Relaxed structures: Im-3m Na(100) on I4/mmm ZrAl3(001)

9 cells of Na(100) on 10 of ZrAl3(001), with [010] along [3-10]; the film is strained by +0.6% and +0.6% in the plane and −0.3% along its normal. The learned potential PET-MAD placed the film on the substrate, for up to three pairs of terminations. DFT then relaxed up to 6 Å on each side of the interface, with the rest of the substrate held and the rest of the film rigid, and the same atoms of each slab alone.

The interface (Al120Na54Zr40), relaxed in r2SCAN+rVV10:
214
Lattice="3.994 11.9819 0 -11.9819 3.994 0 0 0 40.32" pbc="T T F"
Al -5.994 1.998 6.51
Al -2 1.998 6.51
Al -9.988 5.992 6.51
Al -5.994 5.992 6.51
Al -2 5.992 6.51
Al 1.994 5.992 6.51
Al -5.994 9.986 6.51
Al -2 9.986 6.51
Al 1.994 9.986 6.51
Al -5.994 13.98 6.51
Zr -7.99 3.992 6.682
Zr -3.996 3.992 6.682
Zr -0.002 3.992 6.682
Zr -7.99 7.986 6.682
Zr -3.995 7.986 6.682
Zr -0.002 7.986 6.682
Zr -7.99 11.98 6.682
Zr -3.995 11.98 6.682
Zr -0.002 11.98 6.682
Zr 3.993 11.98 6.682
Al -3.994 1.996 8.637
Al 0 1.996 8.637
Al -9.984 3.995 8.637
Al -5.99 3.995 8.637
Al -1.996 3.995 8.637
Al -7.988 5.99 8.637
Al -3.994 5.99 8.637
Al 0 5.99 8.637
Al -9.984 7.989 8.637
Al -5.99 7.989 8.637
Al -1.996 7.989 8.637
Al 1.998 7.989 8.637
Al -7.988 9.984 8.637
Al -3.994 9.984 8.637
Al 0 9.984 8.637
Al -5.99 11.982 8.637
Al -1.996 11.982 8.637
Al 1.998 11.982 8.637
Al -7.988 13.978 8.637
Al -3.994 13.978 8.637
Zr -11.978 3.992 10.653
Zr -7.984 3.992 10.653
Zr -3.99 3.992 10.653
Zr 0.004 3.992 10.653
Zr -7.984 7.986 10.653
Zr -3.99 7.986 10.653
Zr 0.004 7.986 10.653
Zr -7.984 11.98 10.653
Zr -3.99 11.98 10.653
Zr 0.004 11.98 10.653
Al -5.988 1.995 10.822
Al -1.994 1.995 10.822
Al -9.982 5.989 10.822
Al -5.988 5.989 10.822
Al -1.994 5.989 10.822
Al -9.982 9.983 10.822
Al -5.988 9.983 10.822
Al -1.994 9.983 10.822
Al 2 9.983 10.822
Al -5.988 13.977 10.822
Al -3.994 1.997 12.912
Al 0 1.997 12.912
Al -9.985 3.994 12.912
Al -5.991 3.994 12.912
Al -1.997 3.994 12.912
Al -7.988 5.991 12.912
Al -3.994 5.991 12.912
Al 0 5.991 12.912
Al -9.985 7.988 12.912
Al -5.991 7.988 12.912
Al -1.997 7.988 12.912
Al 1.997 7.988 12.912
Al -7.988 9.985 12.912
Al -3.994 9.985 12.912
Al 0 9.985 12.912
Al -5.991 11.982 12.912
Al -1.997 11.982 12.912
Al 1.997 11.982 12.912
Al -7.988 13.979 12.912
Al -3.994 13.979 12.912
Al 0 0 15.054
Al -7.988 3.994 15.054
Al -3.994 3.994 15.054
Al 0 3.994 15.054
Al -7.988 7.988 15.054
Al -3.994 7.988 15.054
Al 0 7.988 15.054
Al -7.988 11.982 15.054
Al -3.994 11.982 15.054
Al 0 11.982 15.054
Zr -5.991 1.997 15.166
Zr -1.997 1.997 15.166
Zr -9.985 5.991 15.166
Zr -5.991 5.991 15.166
Zr -1.997 5.991 15.166
Zr 1.997 5.991 15.166
Zr -5.991 9.985 15.166
Zr -1.997 9.985 15.166
Zr 1.997 9.985 15.166
Zr -5.991 13.979 15.166
Al -3.99 2 17.188
Al 0.008 1.999 17.206
Al -9.986 4.001 17.205
Al -5.993 4 17.195
Al -1.991 3.993 17.193
Al -7.99 5.993 17.214
Al -3.997 5.99 17.195
Al 0.006 5.986 17.2
Al -9.981 7.985 17.216
Al -6 7.985 17.203
Al -1.997 7.984 17.182
Al 2.001 7.983 17.2
Al -7.992 9.98 17.207
Al -4.003 9.982 17.184
Al 0.006 9.982 17.185
Al -5.999 11.983 17.195
Al -1.998 11.985 17.179
Al 2.003 11.981 17.194
Al -7.988 13.98 17.195
Al -3.998 13.986 17.191
Zr -5.989 2 19.199
Zr -1.99 1.99 19.214
Zr -5.982 5.989 19.24
Zr -1.998 5.99 19.209
Zr 1.996 5.99 19.247
Zr -5.996 9.987 19.228
Zr -1.996 9.989 19.174
Zr 1.995 9.984 19.222
Zr -5.997 13.981 19.22
Zr -9.981 5.994 19.268
Al -3.998 7.992 19.345
Al -3.999 11.989 19.337
Al 0.005 11.978 19.347
Al -0.002 0.003 19.381
Al -7.983 3.995 19.379
Al -3.986 3.989 19.357
Al 0.003 3.993 19.398
Al -7.985 7.988 19.421
Al -0.003 7.987 19.355
Al -7.99 11.979 19.373
Al -2.034 8.018 21.339
Al -1.993 11.98 21.341
Al -3.988 1.959 21.387
Al -9.975 3.976 21.422
Al -5.947 3.957 21.426
Al -1.999 3.976 21.392
Al 1.975 7.997 21.418
Al -3.98 10.031 21.364
Al -0.025 9.975 21.427
Al -8.008 13.972 21.404
Al -3.991 13.964 21.412
Al -0.031 1.996 21.484
Al -7.949 5.977 21.489
Al -3.933 5.992 21.454
Al -0.043 6.01 21.452
Al -9.995 8.002 21.525
Al -5.965 8.012 21.456
Al -7.973 10 21.479
Al -5.981 12.005 21.45
Al 1.982 11.961 21.467
Na -5.823 5.927 23.849
Na -3.72 3.619 23.92
Na -9.956 5.79 23.887
Na 1.981 6.217 23.917
Na -3.964 8.437 23.895
Na -0.271 11.945 23.879
Na -3.677 11.958 23.882
Na -6.371 14.246 23.949
Na -0.621 8.079 23.958
Na -7.508 3.413 24.12
Na -0.392 4.257 24.109
Na 2.243 9.656 24.063
Na -7.836 8.052 24.159
Na -1.102 0.954 24.386
Na -6.76 11.068 24.354
Na -3.169 6.149 26.205
Na -5.226 2.012 26.402
Na -2.16 10.128 26.37
Na -5.357 8.904 27.224
Na -4.33 12.929 27.202
Na -6.589 5.153 27.271
Na -10.234 6.348 27.28
Na -0.199 7.314 27.307
Na 0.913 11.349 27.334
Na -7.629 14.29 27.29
Na -1.938 3.195 27.378
Na -8.789 10.225 27.352
Na -0.888 0.871 29.639
Na -4.881 2.202 29.639
Na -8.875 3.534 29.639
Na 0.444 4.865 29.639
Na -3.55 6.196 29.639
Na -7.544 7.527 29.639
Na 1.775 8.859 29.639
Na -2.219 10.19 29.639
Na -6.213 11.521 29.639
Na -2.216 3.535 31.69
Na -6.211 4.867 31.69
Na -10.204 6.198 31.69
Na -0.885 7.529 31.69
Na -4.879 8.861 31.69
Na -8.873 10.192 31.69
Na 0.446 11.523 31.69
Na -3.548 12.855 31.69
Na -7.542 14.186 31.69
Na -0.878 0.874 33.827
Na -4.872 2.205 33.827
Na -8.866 3.537 33.827
Na 0.453 4.868 33.827
Na -3.541 6.199 33.827
Na -7.535 7.531 33.827
Na 1.784 8.862 33.827
Na -2.21 10.193 33.827
Na -6.204 11.525 33.827

The strained slab of Im-3m Na(100) alone (Na54), relaxed in r2SCAN+rVV10:
54
Lattice="3.994 11.9819 0 -11.9819 3.994 0 0 0 24" pbc="T T F"
Na -2.208 3.535 6.773
Na -6.21 4.879 6.775
Na -10.203 6.212 6.781
Na -0.886 7.546 6.781
Na -4.877 8.877 6.796
Na -8.872 10.204 6.789
Na 0.445 11.536 6.781
Na -3.558 12.861 6.782
Na -7.545 14.204 6.786
Na -0.894 0.887 8.922
Na -4.882 2.216 8.912
Na -8.882 3.55 8.92
Na 0.426 4.878 8.915
Na -3.546 6.2 8.913
Na -7.541 7.529 8.917
Na 1.766 8.882 8.918
Na -2.216 10.206 8.92
Na -6.216 11.536 8.93
Na -2.226 3.542 10.973
Na -6.214 4.872 10.967
Na -10.211 6.212 10.968
Na -0.894 7.538 10.967
Na -4.882 8.864 10.962
Na -8.887 10.197 10.956
Na 0.437 11.535 10.977
Na -3.552 12.867 10.963
Na -7.554 14.198 10.968
Na -0.894 0.88 13.039
Na -4.887 2.212 13.039
Na -8.881 3.543 13.039
Na 0.438 4.874 13.039
Na -3.556 6.206 13.039
Na -7.55 7.537 13.039
Na 1.769 8.868 13.039
Na -2.225 10.2 13.039
Na -6.219 11.531 13.039
Na -2.223 3.545 15.089
Na -6.217 4.876 15.089
Na -10.21 6.208 15.089
Na -0.891 7.539 15.089
Na -4.885 8.87 15.089
Na -8.879 10.202 15.089
Na 0.44 11.533 15.089
Na -3.554 12.864 15.089
Na -7.548 14.195 15.089
Na -0.884 0.883 17.227
Na -4.878 2.215 17.227
Na -8.872 3.546 17.227
Na 0.447 4.878 17.227
Na -3.547 6.209 17.227
Na -7.541 7.54 17.227
Na 1.778 8.871 17.227
Na -2.216 10.203 17.227
Na -6.21 11.534 17.227

The interface (Al120Na54Zr40), relaxed in r2SCAN+rVV10:
214
Lattice="3.994 11.9819 0 -11.9819 3.994 0 0 0 40.96" pbc="T T F"
Al -4 1.996 6.755
Al -0.006 1.996 6.755
Al -9.988 3.993 6.756
Al -5.994 3.993 6.756
Al -2 3.993 6.756
Al -7.994 5.99 6.755
Al -4 5.99 6.755
Al -0.006 5.99 6.755
Al -9.988 7.987 6.756
Al -5.994 7.987 6.756
Al -2 7.987 6.756
Al 1.994 7.987 6.756
Al -7.994 9.984 6.755
Al -4 9.984 6.755
Al -0.006 9.984 6.755
Al -5.994 11.981 6.756
Al -2 11.981 6.756
Al 1.994 11.981 6.756
Al -7.994 13.978 6.755
Al -4 13.978 6.755
Al -7.993 3.994 8.86
Al -3.999 3.994 8.86
Al -0.005 3.994 8.86
Al -7.993 7.988 8.86
Al -3.999 7.988 8.86
Al -0.005 7.988 8.86
Al -7.993 11.982 8.86
Al -3.999 11.982 8.86
Al -0.005 11.982 8.86
Al 3.989 11.982 8.86
Zr -2.001 1.996 8.955
Zr -9.989 5.99 8.955
Zr -5.995 5.99 8.955
Zr -2.001 5.99 8.955
Zr 1.993 5.99 8.955
Zr -5.995 9.984 8.955
Zr -2.001 9.984 8.955
Zr 1.993 9.984 8.955
Zr -5.995 13.978 8.955
Zr -2.001 13.978 8.955
Al -3.998 1.997 10.99
Al -0.003 1.996 10.99
Al -9.989 3.994 10.989
Al -5.995 3.994 10.989
Al -2.001 3.994 10.989
Al -7.992 5.99 10.99
Al -3.998 5.99 10.99
Al -0.003 5.99 10.99
Al -9.989 7.988 10.989
Al -5.995 7.988 10.989
Al -2.001 7.988 10.989
Al 1.994 7.988 10.989
Al -7.992 9.985 10.99
Al -3.998 9.985 10.99
Al -0.004 9.985 10.99
Al -5.995 11.982 10.989
Al -2.001 11.982 10.989
Al 1.994 11.982 10.989
Al -7.992 13.978 10.99
Al -3.998 13.978 10.99
Zr -5.991 1.997 13.008
Zr -1.997 1.997 13.008
Zr -9.985 5.991 13.008
Zr -5.991 5.991 13.008
Zr -1.997 5.991 13.008
Zr 1.997 5.991 13.008
Zr -5.991 9.985 13.008
Zr -1.997 9.985 13.008
Zr 1.997 9.985 13.008
Zr -5.991 13.979 13.008
Al 0 0 13.12
Al -7.988 3.994 13.12
Al -3.994 3.994 13.12
Al 0 3.994 13.12
Al -7.988 7.988 13.12
Al -3.994 7.988 13.12
Al 0 7.988 13.12
Al -7.988 11.982 13.12
Al -3.994 11.982 13.12
Al 0 11.982 13.12
Al -3.994 1.997 15.261
Al 0 1.997 15.261
Al -9.985 3.994 15.261
Al -5.991 3.994 15.261
Al -1.997 3.994 15.261
Al -7.988 5.991 15.261
Al -3.994 5.991 15.261
Al 0 5.991 15.261
Al -9.985 7.988 15.261
Al -5.991 7.988 15.261
Al -1.997 7.988 15.261
Al 1.997 7.988 15.261
Al -7.988 9.985 15.261
Al -3.994 9.985 15.261
Al 0 9.985 15.261
Al -5.991 11.982 15.261
Al -1.997 11.982 15.261
Al 1.997 11.982 15.261
Al -7.988 13.979 15.261
Al -3.994 13.979 15.261
Al -5.989 2.002 17.379
Al -1.994 2.001 17.379
Al -9.981 5.995 17.388
Al -5.991 5.994 17.387
Al -1.998 5.99 17.386
Al -9.984 9.982 17.386
Al -5.993 9.984 17.384
Al -1.997 9.986 17.375
Al 2 9.985 17.375
Al -5.99 13.981 17.381
Zr 0.002 0.004 17.515
Zr -7.985 3.999 17.52
Zr -3.994 3.997 17.521
Zr 0.003 3.994 17.522
Zr -7.985 7.989 17.528
Zr -3.999 7.987 17.518
Zr 0.003 7.984 17.51
Zr -7.989 11.979 17.516
Zr -3.996 11.984 17.507
Zr 0.004 11.987 17.509
Al -3.984 2.002 19.546
Al -9.978 4.003 19.541
Al -1.998 7.981 19.525
Al 1.992 7.978 19.547
Al -4.005 9.994 19.535
Al 0.011 9.987 19.522
Al -5.99 11.974 19.547
Al -1.997 11.995 19.526
Al 2.005 11.994 19.542
Al -7.988 13.977 19.534
Al -3.991 13.977 19.537
Al 0.004 1.997 19.554
Al -5.987 4.01 19.557
Al -1.996 3.991 19.552
Al -7.976 5.997 19.57
Al -4.004 5.992 19.56
Al 0.004 5.99 19.551
Al -9.981 7.99 19.562
Al -5.992 7.986 19.567
Al -7.991 9.987 19.561
Zr -7.982 3.987 21.528
Zr -3.986 3.984 21.547
Zr 0.001 3.979 21.531
Zr -3.984 8.008 21.52
Zr -0.025 8.006 21.522
Al -1.992 10.016 21.52
Zr -8.008 11.985 21.536
Zr -3.98 11.986 21.542
Zr 0.008 11.983 21.511
Zr -7.966 15.967 21.523
Al -5.986 2.005 21.601
Al -2 5.99 21.616
Zr -7.99 8.007 21.558
Al 1.995 9.994 21.589
Al -5.987 13.952 21.57
Al -1.982 1.983 21.708
Al -9.97 5.983 21.677
Al 1.97 6.006 21.703
Al -5.99 9.996 21.671
Al -5.981 5.998 21.78
Na -0.291 5.774 24.23
Na -6.127 11.847 24.248
Na 2.123 11.804 24.247
Na -3.675 6.085 24.275
Na 1.736 8.622 24.348
Na -2.272 9.411 24.332
Na -1.662 12.59 24.281
Na -5.829 15.163 24.273
Na -8.053 6.196 24.387
Na -6.13 3.712 24.502
Na 0.677 2.26 24.552
Na -5.673 8.638 24.646
Na -8.993 9.569 24.703
Na -2.654 2.964 24.774
Na -4.045 12.847 26.589
Na -7.866 13.934 26.585
Na -0.009 10.85 26.727
Na -1.404 7.307 26.764
Na -9.069 3.948 27.646
Na 0.195 4.324 27.676
Na -4.389 5.785 27.713
Na -1.224 0.865 27.814
Na -5.061 2.107 27.823
Na -7.963 7.377 27.759
Na -6.777 10.857 27.813
Na -3.152 9.837 27.937
Na 1.594 8.09 27.977
Na -2.659 3.194 30.072
Na -6.653 4.526 30.072
Na -10.647 5.857 30.072
Na -1.327 7.188 30.072
Na -5.322 8.52 30.072
Na -9.316 9.851 30.072
Na 0.004 11.182 30.072
Na -3.99 12.514 30.072
Na -7.984 13.845 30.072
Na -1.325 0.534 32.123
Na -5.319 1.865 32.123
Na -9.313 3.196 32.123
Na 0.006 4.527 32.123
Na -3.988 5.859 32.123
Na -7.982 7.19 32.123
Na 1.338 8.521 32.123
Na -2.656 9.853 32.123
Na -6.651 11.184 32.123
Na -2.65 3.197 34.261
Na -6.644 4.529 34.261
Na -10.638 5.86 34.261
Na -1.318 7.191 34.261
Na -5.312 8.523 34.261
Na -9.306 9.854 34.261
Na 0.013 11.185 34.261
Na -3.981 12.517 34.261
Na -7.975 13.848 34.261
